Relaxed crystal structures

LiLa2FeO6 (C2/m), relaxed in r2SCAN+U:
{"group": "I2/m", "cell": {"a": 5.476, "b": 5.39, "c": 7.637, "beta": 89.76}, "sites": [["Fe", "2a", 0, 0, 0], ["Li", "2c", 0.5, 0.5, 0], ["La", "4i", 0.5021, 0, 0.2496], ["O", "4i", 0.0576, 0, 0.2383], ["O", "8j", 0.2366, 0.2404, -0.0305]]}

Ba2YFeO6 (Fm-3m), relaxed in r2SCAN:
{"group": "Fm-3m", "cell": {"a": 8.185}, "sites": [["Fe", "4a", 0, 0, 0], ["Y", "4b", 0.5, 0.5, 0.5], ["Ba", "8c", 0.25, 0.25, 0.25], ["O", "24e", 0.2283, 0, 0]]}

BaSrFe2O6 (P4/mmm), relaxed in r2SCAN+U:
{"group": "P4/mmm", "cell": {"a": 3.908, "c": 7.803}, "sites": [["Ba", "1a", 0, 0, 0], ["Sr", "1b", 0, 0, 0.5], ["Fe", "2h", 0.5, 0.5, 0.2546], ["O", "1c", 0.5, 0.5, 0], ["O", "1d", 0.5, 0.5, 0.5], ["O", "4i", 0, 0.5, 0.2594]]}

BaSrFe2O6 (R-3m), relaxed in r2SCAN+U:
{"group": "R-3m", "cell": {"a": 5.603, "c": 27.789}, "sites": [["Ba", "6c", 0, 0, 0.1272], ["Sr", "6c", 0, 0, 0.2904], ["Fe", "3a", 0, 0, 0], ["Fe", "3b", 0, 0, 0.5], ["Fe", "6c", 0, 0, 0.4078], ["O", "18h", 0.4839, 0.5161, 0.1251], ["O", "18h", 0.5005, 0.4995, 0.2943]]}

BaSrFe2O6 (P4/mmm), relaxed in r2SCAN+U:
{"group": "P4/mmm", "cell": {"a": 5.531, "c": 3.897}, "sites": [["Ba", "1a", 0, 0, 0], ["Sr", "1c", 0.5, 0.5, 0], ["Fe", "2e", 0, 0.5, 0.5], ["O", "2f", 0, 0.5, 0], ["O", "4k", 0.2559, 0.2559, 0.5]]}
